Relaxed structures from a DFT study of MoHCp2 adsorbed on Mo/Si-terminated tetragonal MoSi2(110)

They can include metastable forms and reference structures, such as a clean host or a free molecule. Learned potentials proposed many of the starting structures, and made any amorphous part.

A slab (C10H11Mo37Si72), relaxed in rev-vdW-DF2 with the first 54 atoms held:
130
Lattice="13.6297 0 0 -6.8034 11.8102 0 0 0 25" pbc="T T F"
Si 3.422 0.648 6
Si 7.966 0.648 6
Si 12.509 0.648 6
Mo 1.138 1.968 6
Mo 5.681 1.968 6
Mo 10.224 1.968 6
Si -1.147 3.289 6
Si 3.396 3.289 6
Si 7.94 3.289 6
Si 1.154 4.585 6
Si 5.698 4.585 6
Si 10.241 4.585 6
Mo -1.13 5.905 6
Mo 3.413 5.905 6
Mo 7.956 5.905 6
Si -3.415 7.226 6
Si 1.129 7.226 6
Si 5.672 7.226 6
Si -1.113 8.521 6
Si 3.43 8.521 6
Si 7.973 8.521 6
Mo -3.398 9.842 6
Mo 1.145 9.842 6
Mo 5.689 9.842 6
Si -5.683 11.162 6
Si -1.139 11.162 6
Si 3.404 11.162 6
Mo 0 0 8.274
Mo 4.543 0 8.274
Mo 9.086 0 8.274
Si 2.259 1.321 8.274
Si 6.802 1.321 8.274
Si 11.345 1.321 8.274
Si 0.017 2.616 8.274
Si 4.56 2.616 8.274
Si 9.103 2.616 8.274
Mo -2.268 3.937 8.274
Mo 2.275 3.937 8.274
Mo 6.819 3.937 8.274
Si -0.009 5.257 8.274
Si 4.534 5.257 8.274
Si 9.077 5.257 8.274
Si -2.251 6.553 8.274
Si 2.292 6.553 8.274
Si 6.835 6.553 8.274
Mo -4.536 7.873 8.274
Mo 0.008 7.873 8.274
Mo 4.551 7.873 8.274
Si -2.277 9.194 8.274
Si 2.266 9.194 8.274
Si 6.809 9.194 8.274
Si -4.519 10.49 8.274
Si 0.024 10.49 8.274
Si 4.568 10.49 8.274
Mo 1.141 1.968 10.51
Mo 5.685 1.975 10.515
Mo 10.227 1.966 10.515
Mo -1.127 5.905 10.516
Mo 3.41 5.906 10.516
Mo -3.403 9.833 10.521
Mo 1.144 9.844 10.509
Mo 5.687 9.845 10.516
Si 3.422 0.648 10.559
Si 12.51 0.65 10.572
Si 7.967 0.65 10.554
Si -1.136 3.284 10.556
Si 3.397 3.291 10.557
Si 7.939 3.294 10.589
Si 1.153 4.585 10.572
Si 5.696 4.585 10.589
Si 10.247 4.582 10.572
Mo 7.958 5.899 10.586
Si -3.42 7.22 10.59
Si 1.129 7.228 10.57
Si 5.662 7.231 10.554
Si -1.115 8.519 10.556
Si 3.418 8.528 10.558
Si 7.97 8.52 10.585
Si -5.683 11.16 10.559
Si -1.139 11.162 10.557
Si 3.405 11.162 10.57
Mo 0.012 0.001 12.709
Mo 4.545 0.003 12.708
Mo 9.078 0.006 12.707
Mo -2.232 3.919 12.702
Mo 2.284 3.933 12.708
Mo 0.002 7.886 12.709
Mo 4.524 7.893 12.697
Si 2.229 1.343 12.828
Si 6.785 1.293 12.769
Si 11.329 1.329 12.833
Si 0.059 2.596 12.831
Si 4.552 2.596 12.777
Si 9.149 2.604 12.805
Mo 6.819 3.951 12.809
Si -0.022 5.272 12.837
Si 4.499 5.287 12.828
Si -2.204 6.521 12.816
Si 2.31 6.543 12.829
Mo 9.073 7.847 12.825
Si -2.26 9.233 12.78
Si 2.229 9.221 12.832
Si 6.762 9.22 12.83
Si -4.496 10.516 12.787
Si 0.059 10.474 12.825
Si 4.588 10.483 12.832
Si 6.745 6.621 12.883
Si 9.201 5.206 12.964
H -4.044 8.689 14.472
H 6.427 3.149 14.649
H 6.491 6.788 14.642
Mo 7.99 5.994 15.049
C -4.457 7.854 15.179
C 6.934 3.953 15.26
H 9.037 3.169 15.48
H -2.599 6.649 15.57
C 8.249 3.829 15.838
H 5.176 5.196 15.91
H 7.302 8.893 15.857
C -3.526 7.071 15.961
C 6.208 4.889 16.074
C 8.135 8.236 16.109
C 8.291 4.633 17.011
C 7.046 5.287 17.152
C -3.836 7.263 17.351
C 8.605 7.96 17.442
H 9.15 4.752 17.662
H 6.783 6.002 17.926
H -3.263 6.854 18.182
H 8.068 8.207 18.357

A slab (C10H11Mo37Si72), relaxed in rev-vdW-DF2 with the first 54 atoms held:
130
Lattice="13.6297 0 0 -6.8034 11.8102 0 0 0 25" pbc="T T F"
Si 3.422 0.648 6
Si 7.966 0.648 6
Si 12.509 0.648 6
Mo 1.138 1.968 6
Mo 5.681 1.968 6
Mo 10.224 1.968 6
Si -1.147 3.289 6
Si 3.396 3.289 6
Si 7.94 3.289 6
Si 1.154 4.585 6
Si 5.698 4.585 6
Si 10.241 4.585 6
Mo -1.13 5.905 6
Mo 3.413 5.905 6
Mo 7.956 5.905 6
Si -3.415 7.226 6
Si 1.129 7.226 6
Si 5.672 7.226 6
Si -1.113 8.521 6
Si 3.43 8.521 6
Si 7.973 8.521 6
Mo -3.398 9.842 6
Mo 1.145 9.842 6
Mo 5.689 9.842 6
Si -5.683 11.162 6
Si -1.139 11.162 6
Si 3.404 11.162 6
Mo 0 0 8.274
Mo 4.543 0 8.274
Mo 9.086 0 8.274
Si 2.259 1.321 8.274
Si 6.802 1.321 8.274
Si 11.345 1.321 8.274
Si 0.017 2.616 8.274
Si 4.56 2.616 8.274
Si 9.103 2.616 8.274
Mo -2.268 3.937 8.274
Mo 2.275 3.937 8.274
Mo 6.819 3.937 8.274
Si -0.009 5.257 8.274
Si 4.534 5.257 8.274
Si 9.077 5.257 8.274
Si -2.251 6.553 8.274
Si 2.292 6.553 8.274
Si 6.835 6.553 8.274
Mo -4.536 7.873 8.274
Mo 0.008 7.873 8.274
Mo 4.551 7.873 8.274
Si -2.277 9.194 8.274
Si 2.266 9.194 8.274
Si 6.809 9.194 8.274
Si -4.519 10.49 8.274
Si 0.024 10.49 8.274
Si 4.568 10.49 8.274
Mo 1.129 1.968 10.505
Mo 10.214 1.952 10.525
Mo -1.134 5.903 10.511
Mo 3.414 5.905 10.518
Mo 7.963 5.912 10.506
Mo 1.161 9.847 10.518
Mo 5.692 9.84 10.511
Mo -3.39 9.856 10.537
Si 7.961 0.649 10.581
Si 12.508 0.645 10.563
Si 3.416 0.652 10.567
Mo 5.669 1.954 10.57
Si -1.154 3.286 10.568
Si 3.39 3.289 10.552
Si 7.934 3.296 10.588
Si 1.139 4.592 10.556
Si 5.709 4.588 10.584
Si 10.235 4.582 10.561
Si -3.414 7.226 10.567
Si 1.13 7.221 10.568
Si 5.679 7.223 10.559
Si -1.114 8.519 10.569
Si 3.434 8.517 10.572
Si 7.977 8.521 10.568
Si -5.679 11.159 10.571
Si -1.138 11.163 10.564
Si 3.411 11.155 10.568
Mo 0.005 0 12.71
Mo 2.252 3.933 12.683
Mo 11.339 3.924 12.708
Mo -4.531 7.875 12.717
Mo 0.006 7.878 12.707
Mo 4.57 7.867 12.71
Mo 4.565 -0.001 12.846
Si 2.21 1.336 12.792
Si 11.33 1.328 12.801
Si 0.024 2.608 12.823
Si 9.121 2.629 12.841
Si 4.524 2.716 12.839
Mo 6.82 3.941 12.766
Si -0.053 5.271 12.834
Si 4.516 5.287 12.827
Si 9.05 5.271 12.814
Si -2.225 6.536 12.818
Si 2.323 6.537 12.837
Si 6.861 6.534 12.806
Si -2.297 9.198 12.84
Si 2.251 9.161 12.828
Si 6.796 9.206 12.816
Si 0.06 10.445 12.767
Si 4.614 10.471 12.809
Mo 2.268 11.795 12.79
Si 6.872 1.356 12.911
Si -4.492 10.475 12.852
H -1.821 11.662 14.688
Mo 5.288 1.633 14.908
H 2.936 3.707 15.067
C 1.42 11.676 15.145
C 9.572 0.29 15.207
H 1.13 10.636 15.29
H 3.618 11.429 15.343
C 7.344 0.968 15.681
C 9.574 1.677 15.668
C 3.592 3.076 15.674
H 10.47 2.29 15.771
H 2.438 1.159 15.854
C 8.298 2.064 15.958
C 3.307 1.755 16.123
H 5.254 4.507 16.174
H 8.015 3.058 16.307
C 4.799 3.528 16.299
H 6.89 0.565 16.605
C 4.351 1.382 17.033
C 5.246 2.483 17.146
H 4.428 0.434 17.559
H 6.151 2.501 17.748

A slab (C10H11Mo37Si72), relaxed in rev-vdW-DF2 with the first 54 atoms held:
130
Lattice="13.6297 0 0 -6.8034 11.8102 0 0 0 25" pbc="T T F"
Si 3.422 0.648 6
Si 7.966 0.648 6
Si 12.509 0.648 6
Mo 1.138 1.968 6
Mo 5.681 1.968 6
Mo 10.224 1.968 6
Si -1.147 3.289 6
Si 3.396 3.289 6
Si 7.94 3.289 6
Si 1.154 4.585 6
Si 5.698 4.585 6
Si 10.241 4.585 6
Mo -1.13 5.905 6
Mo 3.413 5.905 6
Mo 7.956 5.905 6
Si -3.415 7.226 6
Si 1.129 7.226 6
Si 5.672 7.226 6
Si -1.113 8.521 6
Si 3.43 8.521 6
Si 7.973 8.521 6
Mo -3.398 9.842 6
Mo 1.145 9.842 6
Mo 5.689 9.842 6
Si -5.683 11.162 6
Si -1.139 11.162 6
Si 3.404 11.162 6
Mo 0 0 8.274
Mo 4.543 0 8.274
Mo 9.086 0 8.274
Si 2.259 1.321 8.274
Si 6.802 1.321 8.274
Si 11.345 1.321 8.274
Si 0.017 2.616 8.274
Si 4.56 2.616 8.274
Si 9.103 2.616 8.274
Mo -2.268 3.937 8.274
Mo 2.275 3.937 8.274
Mo 6.819 3.937 8.274
Si -0.009 5.257 8.274
Si 4.534 5.257 8.274
Si 9.077 5.257 8.274
Si -2.251 6.553 8.274
Si 2.292 6.553 8.274
Si 6.835 6.553 8.274
Mo -4.536 7.873 8.274
Mo 0.008 7.873 8.274
Mo 4.551 7.873 8.274
Si -2.277 9.194 8.274
Si 2.266 9.194 8.274
Si 6.809 9.194 8.274
Si -4.519 10.49 8.274
Si 0.024 10.49 8.274
Si 4.568 10.49 8.274
Mo 1.14 1.966 10.509
Mo 5.68 1.971 10.515
Mo 10.233 1.971 10.516
Mo -1.143 5.893 10.541
Mo 3.407 5.903 10.503
Si -1.11 8.53 10.549
Mo -3.394 9.842 10.508
Mo 1.153 9.849 10.503
Mo 5.692 9.844 10.521
Si 3.418 0.647 10.557
Si 7.967 0.643 10.556
Si 12.509 0.645 10.571
Si -1.144 3.283 10.569
Si 3.394 3.289 10.558
Si 7.939 3.276 10.552
Si 1.149 4.583 10.563
Si 5.701 4.582 10.573
Si 10.234 4.584 10.607
Mo 7.955 5.897 10.575
Si -3.416 7.225 10.603
Si 1.14 7.227 10.553
Si 5.675 7.22 10.582
Si 3.428 8.526 10.559
Si 7.98 8.518 10.59
Si -5.681 11.162 10.564
Si -1.135 11.163 10.553
Si 3.413 11.162 10.565
Mo 0.006 0.001 12.721
Mo 9.095 0.008 12.704
Mo 2.265 3.94 12.709
Mo 0.04 7.899 12.679
Mo 4.536 7.874 12.699
Mo -2.263 11.809 12.694
Si 2.241 1.335 12.809
Si 6.786 1.292 12.786
Si 11.323 1.343 12.823
Si 0.011 2.601 12.807
Si 4.516 2.592 12.802
Si 9.068 2.575 12.803
Mo 6.776 3.847 12.805
Mo 11.316 3.921 12.801
Si 0.011 5.29 12.807
Si 4.535 5.266 12.766
Si 2.309 6.543 12.819
Mo -4.481 7.907 12.779
Si -2.268 9.233 12.79
Si 2.267 9.229 12.819
Si 6.813 9.207 12.816
Si -4.501 10.481 12.803
Si 0.051 10.488 12.802
Si 4.587 10.472 12.827
Si 8.995 5.191 12.864
Si -2.169 6.658 12.854
Si 6.825 6.67 13.111
H 10.832 4.101 14.668
C 6.303 4.747 14.919
Mo -3.289 5.815 14.925
C 6.803 6.175 15.012
C 7.416 3.881 15.135
H -1.015 7.972 15.139
H 5.283 4.478 15.206
H 7.285 2.841 15.435
H 6.127 6.873 15.532
H -0.318 5.387 15.56
C 8.15 6.071 15.701
C -1.558 7.246 15.748
C 8.52 4.678 15.752
C -1.177 5.896 15.989
H 8.271 6.751 16.543
C -2.732 7.528 16.499
H -3.262 8.476 16.531
H 8.98 4.211 16.628
C -2.106 5.338 16.912
C -3.054 6.344 17.227
H -2.094 4.321 17.295
H 9.729 6.217 17.897

A slab (C10H11Mo37Si72), relaxed in rev-vdW-DF2 with the first 54 atoms held:
130
Lattice="13.6297 0 0 -6.8034 11.8102 0 0 0 25" pbc="T T F"
Si 3.422 0.648 6
Si 7.966 0.648 6
Si 12.509 0.648 6
Mo 1.138 1.968 6
Mo 5.681 1.968 6
Mo 10.224 1.968 6
Si -1.147 3.289 6
Si 3.396 3.289 6
Si 7.94 3.289 6
Si 1.154 4.585 6
Si 5.698 4.585 6
Si 10.241 4.585 6
Mo -1.13 5.905 6
Mo 3.413 5.905 6
Mo 7.956 5.905 6
Si -3.415 7.226 6
Si 1.129 7.226 6
Si 5.672 7.226 6
Si -1.113 8.521 6
Si 3.43 8.521 6
Si 7.973 8.521 6
Mo -3.398 9.842 6
Mo 1.145 9.842 6
Mo 5.689 9.842 6
Si -5.683 11.162 6
Si -1.139 11.162 6
Si 3.404 11.162 6
Mo 0 0 8.274
Mo 4.543 0 8.274
Mo 9.086 0 8.274
Si 2.259 1.321 8.274
Si 6.802 1.321 8.274
Si 11.345 1.321 8.274
Si 0.017 2.616 8.274
Si 4.56 2.616 8.274
Si 9.103 2.616 8.274
Mo -2.268 3.937 8.274
Mo 2.275 3.937 8.274
Mo 6.819 3.937 8.274
Si -0.009 5.257 8.274
Si 4.534 5.257 8.274
Si 9.077 5.257 8.274
Si -2.251 6.553 8.274
Si 2.292 6.553 8.274
Si 6.835 6.553 8.274
Mo -4.536 7.873 8.274
Mo 0.008 7.873 8.274
Mo 4.551 7.873 8.274
Si -2.277 9.194 8.274
Si 2.266 9.194 8.274
Si 6.809 9.194 8.274
Si -4.519 10.49 8.274
Si 0.024 10.49 8.274
Si 4.568 10.49 8.274
Mo 1.139 1.967 10.513
Mo 5.684 1.969 10.509
Mo 10.231 1.978 10.508
Mo -1.132 5.899 10.513
Mo 3.423 5.925 10.535
Mo 7.955 5.907 10.519
Si 3.415 8.529 10.545
Mo -3.398 9.84 10.507
Mo 5.675 9.824 10.535
Si 12.506 0.646 10.565
Si 3.416 0.652 10.561
Si 7.978 0.654 10.58
Si -1.144 3.287 10.563
Si 3.398 3.286 10.566
Si 7.947 3.285 10.562
Si 1.155 4.586 10.566
Si 5.704 4.582 10.56
Si 10.241 4.585 10.569
Si -3.407 7.221 10.563
Si 1.121 7.219 10.58
Si 5.665 7.23 10.606
Si -1.117 8.511 10.579
Si 7.979 8.516 10.556
Mo 1.14 9.841 10.563
Si -5.68 11.162 10.564
Si -1.138 11.161 10.559
Si 3.403 11.175 10.582
Mo 4.534 0.002 12.692
Mo -2.261 3.93 12.716
Mo 2.283 3.95 12.707
Mo 6.826 3.928 12.704
Mo -4.524 7.871 12.704
Mo 6.818 11.796 12.704
Si 2.227 1.339 12.835
Si 6.786 1.34 12.799
Si 11.33 1.334 12.812
Si 0.05 2.597 12.818
Si 4.595 2.594 12.827
Si 9.124 2.591 12.814
Si 4.538 5.202 12.789
Si -0.032 5.259 12.813
Si 9.06 5.267 12.826
Si -2.22 6.541 12.819
Si 2.285 6.528 12.838
Si 6.882 6.526 12.846
Mo 0.009 7.855 12.787
Si -2.307 9.201 12.804
Si 2.288 9.202 12.822
Si 6.868 9.212 12.772
Si -4.485 10.472 12.823
Mo 2.297 11.806 12.77
Mo 4.519 7.894 12.871
Si 0 10.521 12.866
Si 4.578 10.514 12.853
H 0.309 8.238 14.669
C 4.85 7.758 15.032
C 4.652 9.203 14.996
Mo 1.16 9.796 14.982
C 3.512 7.206 15.075
H -1.629 11.22 15.1
H 5.498 9.859 15.213
H 3.358 6.147 15.287
H 5.761 7.25 15.36
H 7.338 0.988 15.597
C 3.324 9.496 15.649
C 2.616 8.23 15.703
C -0.757 10.958 15.706
C 0.362 11.802 15.994
H -1.342 8.942 16.498
C -0.638 9.77 16.487
H 3.452 10.126 16.534
H 2.149 7.848 16.618
C 1.163 11.133 16.953
C 0.551 9.881 17.259
H 2.083 11.518 17.383
H 0.925 9.143 17.964
